Relaxed structures: Au2Ga2Sb

One point defect at a time was put into Au2Ga2Sb: Sb vacancy; Au-on-Sb antisite; Sb-on-Au antisite. The perfect cell has 30 atoms. Its lattice was held, and the atoms relaxed.

Au2Ga2Sb (P63/mmc), relaxed in PBEsol:
{"group": "P6_3/mmc", "cell": {"a": 4.307, "c": 12.825}, "sites": [["Au", "4f", "1/3", "2/3", 0.6347], ["Ga", "4f", "1/3", "2/3", 0.0676], ["Sb", "2b", 0, 0, 0.25]]}

Au2Ga2Sb (P63/mmc), relaxed in r2SCAN+SOC:
{"group": "P6_3/mmc", "cell": {"a": 4.31, "c": 12.928}, "sites": [["Au", "4f", "1/3", "2/3", 0.1339], ["Ga", "4f", "1/3", "2/3", 0.5666], ["Sb", "2b", 0, 0, 0.25]]}

A neutral Sb vacancy in Au2Ga2Sb (P63/mmc), 30-atom cell, relaxed in r2SCAN:
{"group": "P-62m", "cell": {"a": 7.485, "c": 12.966}, "sites": [["Au", "6i", 0, 0.3415, 0.1144], ["Au", "6i", 0, 0.6676, 0.3824], ["Ga", "6i", 0, 0.3368, 0.3155], ["Ga", "6i", 0, 0.6891, 0.1795], ["Sb", "1b", 0, 0, 0.5], ["Sb", "2c", "1/3", "2/3", 0], ["Sb", "2d", "1/3", "2/3", 0.5]]}

A neutral Sb vacancy in Au2Ga2Sb (P63/mmc), 30-atom cell, relaxed in PBEsol:
{"group": "P-62m", "cell": {"a": 7.46, "c": 12.825}, "sites": [["Au", "6i", 0, 0.3413, 0.1134], ["Au", "6i", 0, 0.6677, 0.3837], ["Ga", "6i", 0, 0.3367, 0.316], ["Ga", "6i", 0, 0.6875, 0.1787], ["Sb", "1b", 0, 0, 0.5], ["Sb", "2c", "1/3", "2/3", 0], ["Sb", "2d", "1/3", "2/3", 0.5]]}

A neutral Sb vacancy in Au2Ga2Sb (P63/mmc), 30-atom cell, relaxed in r2SCAN+SOC:
{"group": "P-62m", "cell": {"a": 7.466, "c": 12.928}, "sites": [["Au", "6i", 0, 0.3416, 0.1142], ["Au", "6i", 0, 0.6682, 0.3824], ["Ga", "6i", 0, 0.3375, 0.3149], ["Ga", "6i", 0, 0.6889, 0.1794], ["Sb", "1b", 0, 0, 0.5], ["Sb", "2c", "1/3", "2/3", 0], ["Sb", "2d", "1/3", "2/3", 0.5]]}

A neutral Au-on-Sb antisite in Au2Ga2Sb (P63/mmc), 30-atom cell, relaxed in r2SCAN:
{"group": "P-62m", "cell": {"a": 7.485, "c": 12.966}, "sites": [["Au", "1a", 0, 0, 0], ["Au", "6i", 0, 0.3345, 0.1144], ["Au", "6i", 0, 0.6679, 0.3825], ["Ga", "6i", 0, 0.3361, 0.3149], ["Ga", "6i", 0, 0.6752, 0.179], ["Sb", "1b", 0, 0, 0.5], ["Sb", "2c", "1/3", "2/3", 0], ["Sb", "2d", "1/3", "2/3", 0.5]]}

A neutral Au-on-Sb antisite in Au2Ga2Sb (P63/mmc), 30-atom cell, relaxed in PBEsol:
{"group": "P-62m", "cell": {"a": 7.46, "c": 12.825}, "sites": [["Au", "1a", 0, 0, 0], ["Au", "6i", 0, 0.3341, 0.1132], ["Au", "6i", 0, 0.6682, 0.3837], ["Ga", "6i", 0, 0.3362, 0.3154], ["Ga", "6i", 0, 0.6744, 0.178], ["Sb", "1b", 0, 0, 0.5], ["Sb", "2c", "1/3", "2/3", 0], ["Sb", "2d", "1/3", "2/3", 0.5]]}

A neutral Au-on-Sb antisite in Au2Ga2Sb (P63/mmc), 30-atom cell, relaxed in r2SCAN+SOC:
{"group": "P-62m", "cell": {"a": 7.466, "c": 12.928}, "sites": [["Au", "1a", 0, 0, 0], ["Au", "6i", 0, 0.334, 0.1141], ["Au", "6i", 0, 0.6684, 0.3825], ["Ga", "6i", 0, 0.3365, 0.3143], ["Ga", "6i", 0, 0.6745, 0.1791], ["Sb", "1b", 0, 0, 0.5], ["Sb", "2c", "1/3", "2/3", 0], ["Sb", "2d", "1/3", "2/3", 0.5]]}

A neutral Sb-on-Au antisite in Au2Ga2Sb (P63/mmc), 30-atom cell, relaxed in r2SCAN:
{"group": "P31m", "cell": {"a": 7.485, "c": 12.966}, "sites": [["Au", "1a", 0, 0, 0.3696], ["Au", "2b", "1/3", "2/3", 0.1408], ["Au", "2b", "1/3", "2/3", 0.3716], ["Au", "3c", 0, 0.3335, 0.6338], ["Au", "3c", 0, 0.3433, 0.8638], ["Ga", "1a", 0, 0, 0.5688], ["Ga", "1a", 0, 0, 0.9027], ["Ga", "2b", "1/3", "2/3", 0.5692], ["Ga", "2b", "1/3", "2/3", 0.9369], ["Ga", "3c", 0, 0.3335, 0.4346], ["Ga", "3c", 0, 0.3594, 0.0634], ["Sb", "1a", 0, 0, 0.1092], ["Sb", "3c", 0, 0.6614, 0.2643], ["Sb", "3c", 0, 0.6704, 0.7445]]}

A neutral Sb-on-Au antisite in Au2Ga2Sb (P63/mmc), 30-atom cell, relaxed in PBEsol:
{"group": "P31m", "cell": {"a": 7.46, "c": 12.825}, "sites": [["Au", "1a", 0, 0, 0.3655], ["Au", "2b", "1/3", "2/3", 0.1407], ["Au", "2b", "1/3", "2/3", 0.371], ["Au", "3c", 0, 0.3325, 0.6348], ["Au", "3c", 0, 0.3407, 0.8631], ["Ga", "1a", 0, 0, 0.5678], ["Ga", "1a", 0, 0, 0.9061], ["Ga", "2b", "1/3", "2/3", 0.5702], ["Ga", "2b", "1/3", "2/3", 0.9347], ["Ga", "3c", 0, 0.3322, 0.4339], ["Ga", "3c", 0, 0.3588, 0.064], ["Sb", "1a", 0, 0, 0.1162], ["Sb", "3c", 0, 0.6595, 0.2623], ["Sb", "3c", 0, 0.6684, 0.7458]]}

A neutral Sb-on-Au antisite in Au2Ga2Sb (P63/mmc), 30-atom cell, relaxed in r2SCAN+SOC:
{"group": "P31m", "cell": {"a": 7.466, "c": 12.928}, "sites": [["Au", "1a", 0, 0, 0.3694], ["Au", "2b", "1/3", "2/3", 0.1407], ["Au", "2b", "1/3", "2/3", 0.3715], ["Au", "3c", 0, 0.3336, 0.634], ["Au", "3c", 0, 0.3434, 0.8636], ["Ga", "1a", 0, 0, 0.5686], ["Ga", "1a", 0, 0, 0.9024], ["Ga", "2b", "1/3", "2/3", 0.5691], ["Ga", "2b", "1/3", "2/3", 0.9367], ["Ga", "3c", 0, 0.3334, 0.435], ["Ga", "3c", 0, 0.3597, 0.0632], ["Sb", "1a", 0, 0, 0.1085], ["Sb", "3c", 0, 0.6612, 0.2644], ["Sb", "3c", 0, 0.6703, 0.7449]]}
